Relaxed structures from a DFT study of Re on Mo's site beside a vacancy of Te in free-standing monolayer 2H-MoTe2

They can include metastable forms and reference structures, such as a clean host or a free molecule. Learned potentials proposed many of the starting structures, and made any amorphous part.

A slab (Mo35ReTe71, charge -2, net moment 1 μB), relaxed in r2SCAN+rVV10:
107
Lattice="21.2375 0 0 -10.6187 18.3922 0 0 0 20" pbc="T T F"
Te -1.746 5.23 8.046
Te 3.581 2.038 8.103
Te 1.751 5.131 8.116
Te 8.743 17.253 8.065
Te 7.117 2.044 8.183
Te 10.646 2.043 8.232
Te 14.184 2.026 8.172
Te 17.774 1.957 8.196
Te 8.861 5.108 8.193
Te 12.426 5.101 8.198
Te 3.529 8.201 8.162
Te 7.077 8.163 8.192
Te 10.631 8.168 8.233
Te 14.175 8.172 8.192
Te -3.546 8.252 8.16
Te 5.28 11.216 8.234
Te 8.845 11.225 8.191
Te 12.39 11.249 8.199
Te -5.317 11.272 8.231
Te -1.777 11.276 8.18
Te 1.746 11.254 8.179
Te 7.017 14.233 8.174
Te -7.084 14.33 8.172
Te -3.548 14.33 8.196
Te -0.013 14.313 8.222
Te 3.504 14.283 8.181
Te 5.287 17.322 8.249
Te -8.881 17.441 8.215
Te -5.303 17.392 8.243
Te -1.758 17.376 8.186
Te 1.768 17.362 8.194
Te 5.266 5.104 8.294
Te 16.021 5.087 8.302
Te -0.002 8.18 8.293
Te 10.603 14.327 8.277
Mo 7.141 0.024 9.999
Mo 14.118 0.014 9.998
Mo 3.56 0.113 10
Te -0.052 1.934 10.005
Mo 15.951 2.923 9.999
Mo 5.335 2.956 9.999
Mo 8.851 3.079 9.998
Mo 12.45 3.063 9.998
Mo 2.163 3.288 10
Mo 19.083 3.503 10.001
Mo -0.012 6.019 9.999
Mo 7.12 6.148 9.998
Mo 10.64 6.093 9.997
Mo 14.163 6.149 9.998
Mo 3.411 6.231 9.999
Mo -3.391 6.288 9.999
Mo 5.291 9.146 9.998
Mo -5.307 9.199 9.998
Mo 8.826 9.199 9.997
Mo 12.428 9.209 9.997
Mo -1.841 9.275 9.998
Mo 1.834 9.255 9.998
Mo -0.013 12.25 9.997
Mo 7.079 12.231 9.998
Mo 10.608 12.216 9.998
Mo -7.104 12.31 9.998
Mo -3.514 12.301 9.998
Mo 3.478 12.27 9.998
Mo 5.264 15.227 9.999
Mo -5.325 15.304 9.999
Mo 1.778 15.328 9.998
Mo 8.687 15.308 9.999
Mo -8.764 15.375 9.999
Mo -1.791 15.355 9.998
Re 10.415 17.784 10.002
Mo 7.156 18.242 10
Mo 0.006 18.36 9.998
Te 5.266 5.105 11.703
Te 16.02 5.088 11.695
Te -0.002 8.181 11.703
Te 10.602 14.326 11.721
Te 5.286 17.321 11.749
Te 7.117 2.044 11.814
Te 10.646 2.043 11.764
Te 14.183 2.025 11.825
Te 17.773 1.956 11.805
Te 8.862 5.108 11.802
Te 12.426 5.101 11.797
Te 3.529 8.202 11.834
Te 7.077 8.163 11.802
Te 10.631 8.168 11.761
Te 14.175 8.173 11.803
Te -3.546 8.254 11.836
Te 5.28 11.216 11.761
Te 8.845 11.225 11.804
Te 12.39 11.248 11.796
Te -5.317 11.272 11.764
Te -1.777 11.277 11.815
Te 1.746 11.254 11.816
Te 7.017 14.232 11.823
Te -7.084 14.329 11.825
Te -3.547 14.329 11.8
Te -0.013 14.313 11.773
Te 3.503 14.282 11.815
Te -8.879 17.44 11.787
Te -5.302 17.392 11.755
Te -1.757 17.376 11.81
Te 1.768 17.362 11.802
Te 3.582 2.038 11.896
Te 1.752 5.132 11.883
Te 8.741 17.252 11.937
Te -1.746 5.233 11.954

A slab (Mo35ReTe71, charge -2, net moment 3 μB), relaxed in r2SCAN+rVV10:
107
Lattice="21.2375 0 0 -10.6187 18.3922 0 0 0 20" pbc="T T F"
Te 3.563 2.022 8.129
Te -1.747 5.227 8.053
Te 1.751 5.155 8.107
Te 8.761 17.262 8.075
Te 7.1 2.043 8.189
Te 10.638 2.043 8.231
Te 14.18 2.027 8.175
Te 17.767 1.961 8.19
Te 8.853 5.104 8.199
Te 12.42 5.098 8.201
Te -3.545 8.249 8.162
Te 3.53 8.211 8.165
Te 7.074 8.163 8.197
Te 10.628 8.163 8.235
Te 14.173 8.167 8.195
Te 5.282 11.222 8.234
Te 8.844 11.223 8.194
Te 12.389 11.239 8.199
Te -5.314 11.262 8.232
Te -1.775 11.275 8.182
Te 1.747 11.258 8.182
Te 7.022 14.239 8.174
Te -7.078 14.31 8.174
Te -3.544 14.322 8.196
Te -0.012 14.314 8.223
Te 3.506 14.288 8.184
Te 5.294 17.326 8.248
Te -8.862 17.402 8.194
Te -5.305 17.374 8.236
Te -1.766 17.376 8.193
Te 1.767 17.365 8.197
Te 5.259 5.109 8.288
Te 16.017 5.088 8.301
Te -0.003 8.186 8.293
Te 10.603 14.318 8.275
Mo 7.118 0.017 10
Mo 14.123 0.015 9.999
Mo 3.547 0.052 9.999
Te -0.045 1.932 9.999
Mo 15.95 2.927 10
Mo 5.321 2.971 10.001
Mo 8.844 3.073 10.001
Mo 12.442 3.061 10
Mo 2.135 3.326 10
Mo 19.091 3.486 10
Mo -0.01 6.028 10
Mo 7.108 6.145 10.001
Mo 10.634 6.091 10
Mo 14.16 6.144 10
Mo 3.417 6.241 10.001
Mo -3.395 6.284 10
Mo -5.305 9.191 10
Mo 5.292 9.155 10
Mo 8.824 9.196 10
Mo 12.424 9.203 9.999
Mo -1.841 9.274 10
Mo 1.832 9.258 10
Mo 7.079 12.236 9.999
Mo 10.61 12.21 9.998
Mo -3.512 12.296 9.999
Mo -0.012 12.252 10
Mo 3.481 12.274 9.999
Mo 14.136 12.293 9.999
Mo 5.269 15.234 9.999
Mo -5.32 15.294 9.999
Mo -1.791 15.349 10
Mo 1.777 15.33 9.999
Mo 8.693 15.31 9.998
Mo -8.759 15.358 9.998
Re 10.462 17.784 9.997
Mo 7.16 18.255 9.998
Mo 0.002 18.365 10
Te 5.259 5.108 11.714
Te 16.017 5.088 11.699
Te -0.004 8.185 11.708
Te 10.603 14.318 11.72
Te 5.295 17.326 11.749
Te 7.1 2.042 11.813
Te 10.639 2.043 11.77
Te 14.181 2.026 11.824
Te 17.768 1.96 11.808
Te 8.853 5.104 11.803
Te 12.421 5.098 11.799
Te -3.545 8.249 11.839
Te 3.53 8.211 11.836
Te 7.074 8.164 11.804
Te 10.628 8.164 11.765
Te 14.173 8.167 11.804
Te 5.283 11.223 11.765
Te 8.845 11.224 11.804
Te 12.389 11.24 11.799
Te -5.314 11.263 11.767
Te -1.775 11.275 11.818
Te 1.748 11.258 11.818
Te 7.023 14.24 11.823
Te -7.079 14.311 11.823
Te -3.544 14.322 11.803
Te -0.012 14.315 11.776
Te 3.507 14.288 11.814
Te -8.864 17.402 11.802
Te -5.306 17.374 11.763
Te -1.766 17.376 11.807
Te 1.767 17.365 11.802
Te 3.561 2.021 11.871
Te -1.747 5.227 11.947
Te 1.751 5.154 11.893
Te 8.763 17.262 11.92

A slab (Mo35ReTe71, charge -2, net moment 1 μB), relaxed in r2SCAN+rVV10:
107
Lattice="21.2375 0 0 -10.6187 18.3922 0 0 0 20" pbc="T T F"
Te 3.547 2.014 8.113
Te 17.628 2.038 8.109
Te -1.781 5.115 8.113
Te 1.759 5.116 8.117
Te -8.78 17.334 8.069
Te 7.098 2.022 8.162
Te 10.599 2.038 8.24
Te 14.107 2.037 8.176
Te 8.832 5.109 8.195
Te 12.38 5.113 8.195
Te -3.536 8.204 8.163
Te 3.539 8.203 8.167
Te 7.071 8.177 8.195
Te 10.613 8.184 8.242
Te 14.159 8.178 8.194
Te -5.292 11.237 8.243
Te -1.753 11.24 8.186
Te 1.771 11.244 8.187
Te 5.314 11.255 8.24
Te 8.853 11.266 8.199
Te 12.391 11.252 8.194
Te -7.024 14.272 8.159
Te -3.514 14.295 8.182
Te 0.004 14.3 8.231
Te 3.539 14.31 8.197
Te 7.081 14.331 8.177
Te -1.768 17.355 8.184
Te 1.75 17.364 8.189
Te 5.279 17.38 8.24
Te 8.844 17.459 8.212
Te 5.259 5.076 8.302
Te 15.955 5.106 8.289
Te 0 8.131 8.292
Te 10.651 14.37 8.294
Te -5.325 17.372 8.301
Mo 3.4 0.042 9.999
Mo 7.154 0.033 10.001
Mo 14.085 0.021 10
Mo 17.644 0.1 9.999
Te -0.017 1.966 10
Mo 5.334 2.897 10
Mo 15.866 2.958 9.999
Mo 8.799 3.075 10.001
Mo 12.39 3.08 10
Mo 2.175 3.278 10
Mo 19.032 3.29 9.999
Mo -0.008 5.972 9.998
Mo 10.607 6.1 10.001
Mo -3.434 6.236 9.999
Mo 3.418 6.227 9.999
Mo 7.104 6.153 10
Mo 14.114 6.16 10
Mo -1.83 9.232 10
Mo 1.832 9.233 10
Mo 5.301 9.172 10
Mo 8.812 9.228 10.001
Mo 12.419 9.224 10.001
Mo 15.941 9.16 10
Mo 0.007 12.23 10.001
Mo 10.631 12.239 10.001
Mo -3.482 12.282 10.001
Mo 3.506 12.282 10.001
Mo 7.106 12.308 10.001
Mo 14.145 12.279 10.001
Mo -5.285 15.228 10.001
Mo -1.789 15.334 10.001
Mo 1.787 15.341 10.001
Mo 5.31 15.294 10
Mo -8.647 15.38 10.001
Mo 8.754 15.402 10
Re 10.784 17.816 10
Mo -0.015 18.345 10.001
Te 5.259 5.076 11.698
Te 15.956 5.106 11.71
Te 0 8.13 11.706
Te 10.651 14.37 11.707
Te -5.326 17.372 11.7
Te 7.097 2.022 11.839
Te 10.599 2.039 11.762
Te 14.108 2.037 11.825
Te 8.832 5.109 11.807
Te 12.381 5.113 11.806
Te -3.536 8.203 11.836
Te 3.539 8.203 11.832
Te 7.071 8.177 11.806
Te 10.613 8.184 11.76
Te 14.16 8.178 11.807
Te -5.292 11.236 11.759
Te -1.753 11.239 11.815
Te 1.771 11.244 11.814
Te 5.314 11.254 11.761
Te 8.853 11.266 11.803
Te 12.391 11.252 11.808
Te -7.024 14.272 11.843
Te -3.514 14.295 11.82
Te 0.005 14.3 11.77
Te 3.539 14.31 11.804
Te 7.081 14.331 11.824
Te -1.768 17.355 11.818
Te 1.751 17.364 11.812
Te 5.28 17.38 11.76
Te 8.844 17.459 11.787
Te 3.546 2.014 11.887
Te 17.629 2.038 11.889
Te -1.78 5.114 11.885
Te 1.758 5.116 11.882
Te -8.78 17.335 11.931

A slab (Mo35ReTe71, charge -2, net moment 5 μB), relaxed in r2SCAN+rVV10:
107
Lattice="21.2375 0 0 -10.6187 18.3922 0 0 0 20" pbc="T T F"
Te 3.684 1.978 8.043
Te -1.806 5.275 8.055
Te 8.746 17.28 8.062
Te 7.169 2.02 8.176
Te 10.663 2.032 8.227
Te 14.178 2.024 8.175
Te 17.756 1.977 8.193
Te 1.673 5.081 8.202
Te 8.854 5.099 8.198
Te 12.407 5.101 8.204
Te 7.06 8.148 8.204
Te -0.026 8.217 8.248
Te 3.511 8.16 8.176
Te 10.614 8.167 8.233
Te 14.152 8.18 8.199
Te -3.575 8.266 8.181
Te 1.752 11.241 8.197
Te 5.281 11.203 8.23
Te 8.838 11.222 8.196
Te -5.33 11.284 8.228
Te -1.783 11.28 8.187
Te 12.378 11.253 8.204
Te 7.029 14.24 8.187
Te -7.085 14.334 8.178
Te -3.532 14.321 8.196
Te 0.001 14.306 8.219
Te 3.516 14.277 8.186
Te 5.295 17.33 8.247
Te -5.261 17.365 8.24
Te -1.731 17.359 8.188
Te 1.783 17.353 8.198
Te -8.845 17.465 8.217
Te 5.262 5.064 8.293
Te 15.972 5.089 8.289
Te 10.607 14.339 8.282
Mo 7.172 0.007 10
Mo 14.13 0.013 10.001
Mo 3.615 0.102 9.999
Te -0.009 2.016 10
Mo 5.393 2.907 10.001
Mo 15.931 2.939 10.001
Mo 8.881 3.064 10.001
Mo 12.445 3.056 10.002
Mo 2.358 3.163 10
Mo 19.072 3.505 10.001
Mo -0.141 6.143 10.001
Mo 7.103 6.122 10.002
Mo 10.623 6.096 10.002
Mo 3.422 6.181 10.001
Mo 14.14 6.151 10.002
Mo -3.475 6.277 10.002
Mo 5.276 9.141 10.002
Mo 1.8 9.223 10.002
Mo 8.816 9.194 10.002
Mo 12.402 9.212 10.001
Mo 15.899 9.226 10.001
Mo -1.829 9.28 10.001
Mo 7.075 12.227 10.001
Mo 10.599 12.226 10.001
Mo -3.523 12.301 10.001
Mo -0.014 12.256 10.001
Mo 3.498 12.263 10.001
Mo 14.124 12.316 10
Mo 5.271 15.242 10.001
Mo -5.307 15.29 10
Mo -1.771 15.341 10.001
Mo 1.786 15.318 10.001
Mo 8.709 15.34 10
Mo -8.766 15.398 9.999
Re 10.431 17.826 9.999
Mo 7.157 18.264 10
Mo 0.024 18.355 10.001
Te 5.262 5.063 11.71
Te 15.972 5.089 11.715
Te 10.608 14.34 11.718
Te 7.169 2.019 11.825
Te 10.662 2.032 11.776
Te 14.178 2.024 11.828
Te 17.756 1.976 11.809
Te 1.673 5.079 11.8
Te 8.854 5.099 11.805
Te 12.407 5.101 11.799
Te 7.06 8.148 11.8
Te -0.026 8.217 11.755
Te 3.511 8.16 11.827
Te 10.614 8.167 11.77
Te 14.152 8.181 11.804
Te -3.575 8.266 11.822
Te 1.752 11.241 11.806
Te 5.281 11.203 11.772
Te 8.838 11.223 11.806
Te -5.33 11.285 11.774
Te -1.783 11.28 11.815
Te 12.378 11.254 11.798
Te 7.029 14.241 11.814
Te -7.085 14.335 11.821
Te -3.533 14.321 11.805
Te 0.001 14.306 11.784
Te 3.516 14.277 11.816
Te 5.296 17.33 11.754
Te -5.262 17.365 11.759
Te -1.731 17.359 11.814
Te 1.783 17.353 11.805
Te -8.846 17.466 11.782
Te -1.805 5.275 11.948
Te 8.747 17.281 11.937
Te 3.684 1.977 11.957

A slab (Mo35ReTe71, charge -2, net moment 1 μB), relaxed in r2SCAN+rVV10:
107
Lattice="21.2375 0 0 -10.6187 18.3922 0 0 0 20" pbc="T T F"
Te -0.036 2.03 8.09
Te -8.78 17.332 8.132
Te 3.551 2.02 8.222
Te 17.624 2.058 8.165
Te -1.789 5.1 8.22
Te 1.768 5.074 8.228
Te -5.254 17.338 8.239
Te 5.269 17.356 8.223
Te 7.08 2.039 8.284
Te 10.61 2.042 8.305
Te 14.134 2.041 8.298
Te 5.301 5.104 8.284
Te 8.841 5.112 8.323
Te 12.377 5.115 8.314
Te 15.911 5.116 8.282
Te -3.543 8.174 8.291
Te 0 8.168 8.272
Te 3.539 8.167 8.302
Te 7.076 8.178 8.321
Te 10.613 8.184 8.328
Te 14.151 8.182 8.325
Te -5.308 11.234 8.313
Te -1.764 11.23 8.303
Te 1.776 11.231 8.3
Te 5.319 11.246 8.315
Te 12.386 11.249 8.313
Te 8.852 11.259 8.333
Te -7.071 14.3 8.304
Te -3.519 14.281 8.285
Te 0.007 14.289 8.295
Te 3.542 14.298 8.306
Te 7.095 14.337 8.282
Te 10.621 14.327 8.27
Te -1.753 17.354 8.292
Te 1.754 17.359 8.284
Te 8.922 17.476 8.31
Re 0.291 0.094 9.88
Mo 1.678 2.96 9.928
Mo 19.433 2.979 9.893
Mo 17.591 0.066 10
Mo -0.003 6.102 10.028
Mo -8.862 15.401 10.046
Mo 8.88 15.367 10.047
Mo -7.068 18.313 9.992
Mo 5.29 3.051 10.054
Mo 8.835 3.053 10.097
Mo 12.374 3.067 10.098
Mo 15.937 3.066 10.057
Mo 3.519 6.096 10.063
Mo 7.056 6.125 10.103
Mo 10.615 6.136 10.116
Mo 14.154 6.128 10.1
Mo 17.704 6.115 10.055
Mo -5.298 9.193 10.105
Mo -1.763 9.181 10.082
Mo 1.759 9.184 10.085
Mo 5.305 9.198 10.106
Mo 8.843 9.202 10.118
Mo 12.381 9.214 10.117
Mo -3.532 12.257 10.097
Mo 0.008 12.253 10.094
Mo 3.54 12.253 10.098
Mo 7.077 12.306 10.102
Mo 10.639 12.305 10.101
Mo 14.156 12.26 10.102
Mo -5.272 15.329 10.068
Mo -1.763 15.308 10.087
Mo 1.762 15.327 10.088
Mo 5.322 15.356 10.07
Mo -3.533 18.377 10.067
Mo 0.002 18.383 10.091
Mo 3.53 18.361 10.068
Te 9.008 17.642 11.631
Te 3.423 1.992 11.781
Te 17.772 2.049 11.829
Te 1.702 4.95 11.792
Te -1.723 4.955 11.774
Te -7.093 14.357 11.844
Te -5.32 17.375 11.844
Te -8.857 17.497 11.837
Te 7.035 2.028 11.865
Te 10.609 2.034 11.888
Te 14.18 2.029 11.854
Te 5.262 5.072 11.869
Te 8.828 5.098 11.892
Te 12.392 5.102 11.9
Te 15.954 5.091 11.863
Te -3.515 8.131 11.876
Te -0.002 8.111 11.856
Te 3.514 8.13 11.872
Te 7.063 8.169 11.902
Te 10.614 8.182 11.91
Te 14.166 8.172 11.895
Te -5.304 11.241 11.893
Te -1.761 11.218 11.881
Te 1.771 11.22 11.887
Te 5.315 11.254 11.893
Te 8.853 11.28 11.886
Te 12.387 11.269 11.906
Te -3.536 14.302 11.884
Te 0.006 14.296 11.885
Te 3.557 14.319 11.867
Te 7.117 14.39 11.87
Te 10.623 14.392 11.868
Te -1.774 17.361 11.873
Te 1.774 17.367 11.882
Te 5.327 17.393 11.863

A slab (Mo35ReTe71, charge -2, net moment 1 μB), relaxed in HSE06:
107
Lattice="21.0747 0 0 -10.5374 18.2512 0 0 0 20" pbc="T T F"
Te -8.683 17.162 8.047
Te 3.519 1.97 8.112
Te 17.474 2.008 8.144
Te -1.765 5.119 8.09
Te 1.731 5.074 8.114
Te -6.937 14.136 8.147
Te 7.038 2 8.167
Te 13.999 2.016 8.195
Te 8.763 5.068 8.195
Te 12.286 5.071 8.199
Te 3.511 8.132 8.17
Te 7.019 8.107 8.195
Te 14.049 8.114 8.193
Te -3.509 8.157 8.16
Te -1.732 11.154 8.181
Te 1.761 11.155 8.184
Te 8.785 11.178 8.203
Te 12.298 11.161 8.194
Te -3.47 14.174 8.176
Te 0.005 14.181 8.243
Te 3.512 14.188 8.208
Te 7.029 14.212 8.183
Te -1.755 17.215 8.183
Te 1.724 17.223 8.194
Te 5.188 17.212 8.198
Te 10.51 2.02 8.252
Te 5.208 5.026 8.328
Te 15.844 5.086 8.307
Te 0.002 8.078 8.315
Te 10.533 8.119 8.257
Te -5.242 11.145 8.262
Te 5.273 11.153 8.251
Te 10.604 14.259 8.319
Te -5.279 17.217 8.325
Te 8.736 17.324 8.27
Mo 3.362 0.031 10
Mo 7.114 0.03 9.999
Mo 17.383 0.033 10
Te -0.035 1.836 10.001
Mo 5.272 2.847 9.999
Mo 15.747 2.961 9.999
Mo 8.715 3.057 9.999
Mo 12.289 3.059 9.999
Mo 2.15 3.242 10
Mo 18.907 3.341 10
Mo -0.01 5.915 9.999
Mo 10.523 6.04 9.999
Mo 7.059 6.105 9.999
Mo 13.999 6.124 9.999
Mo -3.385 6.219 9.999
Mo 3.361 6.172 9.999
Mo 5.262 9.075 9.999
Mo 15.819 9.073 9.999
Mo -1.829 9.177 9.999
Mo 1.835 9.171 9.999
Mo 8.735 9.156 9.999
Mo 12.337 9.154 9.999
Mo 0.011 12.118 9.999
Mo 10.557 12.126 10
Mo -3.429 12.19 9.999
Mo 3.473 12.174 9.999
Mo 7.05 12.202 9.999
Mo 14.036 12.181 9.999
Mo -5.224 15.069 9.999
Mo -8.501 15.247 10
Mo -1.78 15.214 9.999
Mo 1.771 15.218 9.999
Mo 5.263 15.182 10
Mo 8.692 15.252 10
Re 10.757 17.57 10
Mo -0.024 18.193 9.999
Mo 3.433 18.242 9.999
Te 10.51 2.02 11.746
Te 5.208 5.027 11.67
Te 15.844 5.087 11.692
Te 0.002 8.078 11.683
Te 10.533 8.119 11.741
Te -5.242 11.145 11.737
Te 5.273 11.153 11.747
Te 10.604 14.259 11.681
Te -5.279 17.217 11.674
Te 8.735 17.324 11.73
Te 7.038 2 11.832
Te 13.998 2.016 11.804
Te 8.763 5.068 11.804
Te 12.286 5.071 11.799
Te 3.511 8.132 11.828
Te 7.019 8.107 11.803
Te 14.05 8.114 11.806
Te -3.509 8.157 11.838
Te -1.732 11.154 11.817
Te 1.761 11.155 11.814
Te 8.785 11.177 11.796
Te 12.298 11.16 11.805
Te -3.47 14.174 11.822
Te 0.005 14.181 11.755
Te 3.512 14.188 11.79
Te 7.029 14.211 11.816
Te -1.755 17.215 11.816
Te 1.724 17.223 11.805
Te 5.187 17.212 11.801
Te 3.519 1.97 11.888
Te 17.474 2.008 11.855
Te -1.765 5.12 11.909
Te 1.731 5.075 11.885
Te -6.937 14.136 11.852
Te -8.683 17.162 11.953

A slab (Mo35ReTe71, charge -2, net moment 1 μB), relaxed in HSE06:
107
Lattice="21.0747 0 0 -10.5374 18.2512 0 0 0 20" pbc="T T F"
Te -0.026 2.02 8.105
Te -8.704 17.196 8.135
Te 3.532 2 8.226
Te 17.494 2.037 8.18
Te -1.773 5.083 8.216
Te 1.757 5.05 8.226
Te -5.21 17.203 8.242
Te 5.214 17.216 8.219
Te 7.029 2.024 8.284
Te 10.529 2.027 8.306
Te 14.027 2.022 8.303
Te 5.263 5.067 8.287
Te 8.776 5.073 8.323
Te 12.284 5.074 8.314
Te 15.793 5.076 8.287
Te -3.516 8.119 8.291
Te 0.001 8.114 8.276
Te 3.515 8.11 8.304
Te 7.024 8.118 8.319
Te 10.533 8.121 8.326
Te 14.044 8.12 8.325
Te -5.267 11.15 8.312
Te -1.751 11.148 8.306
Te 1.761 11.148 8.3
Te 5.278 11.162 8.313
Te 8.786 11.175 8.334
Te 12.294 11.161 8.311
Te -7.017 14.189 8.31
Te -3.491 14.172 8.287
Te 0.005 14.181 8.297
Te 3.511 14.188 8.31
Te 7.039 14.227 8.284
Te 10.541 14.215 8.27
Te -1.741 17.222 8.297
Te 1.735 17.225 8.286
Te 8.85 17.34 8.322
Re 0.296 0.083 9.882
Mo 1.684 2.957 9.923
Mo 19.295 2.987 9.896
Mo 17.435 0.033 10.003
Mo 5.258 3.029 10.049
Mo -0.001 6.068 10.027
Mo 8.814 15.236 10.045
Mo -8.797 15.279 10.042
Mo -7.004 18.165 9.993
Mo 8.77 3.03 10.091
Mo 12.278 3.043 10.092
Mo 15.811 3.042 10.054
Mo -3.506 6.081 10.051
Mo 3.496 6.057 10.057
Mo 7.006 6.082 10.095
Mo 10.536 6.089 10.107
Mo 14.045 6.081 10.094
Mo -5.257 9.126 10.098
Mo -1.752 9.115 10.078
Mo 1.748 9.121 10.08
Mo 5.269 9.13 10.099
Mo 8.777 9.131 10.109
Mo 12.286 9.144 10.109
Mo -3.507 12.165 10.092
Mo 0.009 12.161 10.089
Mo 3.512 12.157 10.092
Mo 7.019 12.212 10.095
Mo 10.563 12.209 10.094
Mo 14.049 12.161 10.096
Mo -5.228 15.211 10.064
Mo -1.75 15.189 10.083
Mo 1.743 15.209 10.084
Mo 5.277 15.237 10.066
Mo -3.509 18.24 10.064
Mo 0.001 18.245 10.086
Mo 3.495 18.216 10.065
Te 8.935 17.49 11.625
Te 3.406 1.976 11.767
Te 14.07 2.013 11.842
Te 17.636 2.027 11.812
Te -1.716 4.944 11.773
Te 1.697 4.928 11.784
Te 15.833 5.054 11.849
Te -0.001 8.06 11.847
Te -7.039 14.244 11.83
Te -5.273 17.238 11.837
Te -8.782 17.356 11.833
Te 6.984 2.016 11.855
Te 10.529 2.02 11.877
Te 5.227 5.038 11.854
Te 8.764 5.061 11.876
Te 12.298 5.064 11.885
Te -3.491 8.077 11.866
Te 3.492 8.074 11.858
Te 7.012 8.108 11.887
Te 10.533 8.119 11.895
Te 14.056 8.11 11.879
Te -1.749 11.135 11.869
Te 1.758 11.137 11.876
Te -5.263 11.156 11.882
Te 5.275 11.168 11.88
Te 8.786 11.193 11.869
Te 12.294 11.18 11.893
Te -3.508 14.192 11.874
Te 0.004 14.187 11.875
Te 3.526 14.206 11.854
Te 7.06 14.276 11.858
Te 10.543 14.274 11.86
Te -1.762 17.229 11.86
Te 1.754 17.233 11.872
Te 5.269 17.249 11.866

A slab (Mo35ReTe71, charge -2, net moment 3 μB), relaxed in HSE06:
107
Lattice="21.0747 0 0 -10.5374 18.2512 0 0 0 20" pbc="T T F"
Te 3.54 1.997 8.14
Te 1.741 5.132 8.105
Te -1.733 5.199 8.06
Te 8.69 17.112 8.082
Te 17.631 1.942 8.194
Te 7.048 2.021 8.189
Te 10.559 2.024 8.249
Te 14.07 2.004 8.173
Te 8.787 5.06 8.201
Te 12.328 5.056 8.203
Te 7.022 8.094 8.199
Te 14.066 8.1 8.198
Te -3.516 8.193 8.162
Te 3.506 8.155 8.166
Te 8.779 11.128 8.198
Te 12.295 11.146 8.202
Te -1.76 11.191 8.184
Te 1.735 11.173 8.184
Te 6.964 14.116 8.173
Te -7.017 14.19 8.176
Te -3.513 14.207 8.198
Te -0.01 14.201 8.244
Te 3.477 14.173 8.184
Te -8.787 17.247 8.192
Te -1.75 17.239 8.195
Te 1.753 17.229 8.197
Te 15.901 5.045 8.324
Te 5.214 5.068 8.312
Te -0.002 8.129 8.317
Te 10.549 8.095 8.256
Te 5.242 11.132 8.258
Te -5.271 11.173 8.256
Te 10.522 14.2 8.302
Te -5.258 17.229 8.25
Te 5.254 17.184 8.269
Mo 3.514 0.03 9.998
Mo 7.076 0.017 10
Mo 14 0.017 9.998
Te -0.042 1.917 9.99
Mo 5.287 2.931 10.001
Mo 15.822 2.882 9.998
Mo 12.362 3.04 10
Mo 8.767 3.051 10.001
Mo 2.129 3.327 10.001
Mo 18.939 3.468 9.998
Mo -0.005 5.974 10.001
Mo 10.554 6.024 10.001
Mo 7.068 6.1 10.002
Mo 14.041 6.1 10.001
Mo 3.378 6.213 10.002
Mo -3.357 6.256 10.001
Mo 5.255 9.065 10.003
Mo 8.746 9.124 10.002
Mo 12.344 9.133 10.002
Mo 15.81 9.102 10.002
Mo -1.842 9.218 10.003
Mo 1.836 9.201 10.003
Mo -0.01 12.142 10.002
Mo 7.04 12.142 10.002
Mo 10.53 12.091 10.002
Mo -3.469 12.208 10.002
Mo 3.44 12.187 10.002
Mo 14.014 12.199 10.002
Mo 5.227 15.088 9.999
Mo -8.671 15.234 10
Mo -5.273 15.155 10.001
Mo -1.787 15.235 10.001
Mo 1.777 15.217 10
Mo 8.605 15.18 9.999
Re 10.386 17.632 9.995
Mo 7.119 18.115 9.996
Mo 0.004 18.208 10
Te 15.901 5.043 11.676
Te 5.214 5.067 11.692
Te -0.002 8.128 11.688
Te 10.549 8.094 11.748
Te 5.242 11.133 11.746
Te -5.271 11.173 11.749
Te 10.521 14.202 11.699
Te -5.26 17.23 11.749
Te 5.255 17.185 11.726
Te 17.632 1.941 11.8
Te 7.048 2.02 11.812
Te 10.56 2.024 11.75
Te 14.071 2.003 11.824
Te 8.787 5.059 11.802
Te 12.328 5.054 11.798
Te 7.023 8.094 11.806
Te 14.066 8.099 11.806
Te -3.517 8.191 11.843
Te 3.506 8.155 11.841
Te 8.779 11.129 11.806
Te 12.295 11.146 11.802
Te -1.76 11.191 11.821
Te 1.736 11.174 11.822
Te 6.964 14.118 11.827
Te -7.018 14.192 11.826
Te -3.513 14.209 11.805
Te -0.01 14.203 11.758
Te 3.478 14.176 11.817
Te -1.75 17.24 11.805
Te 1.754 17.23 11.801
Te -8.79 17.252 11.802
Te 3.539 1.995 11.859
Te 1.74 5.129 11.897
Te -1.733 5.195 11.94
Te 8.692 17.116 11.911
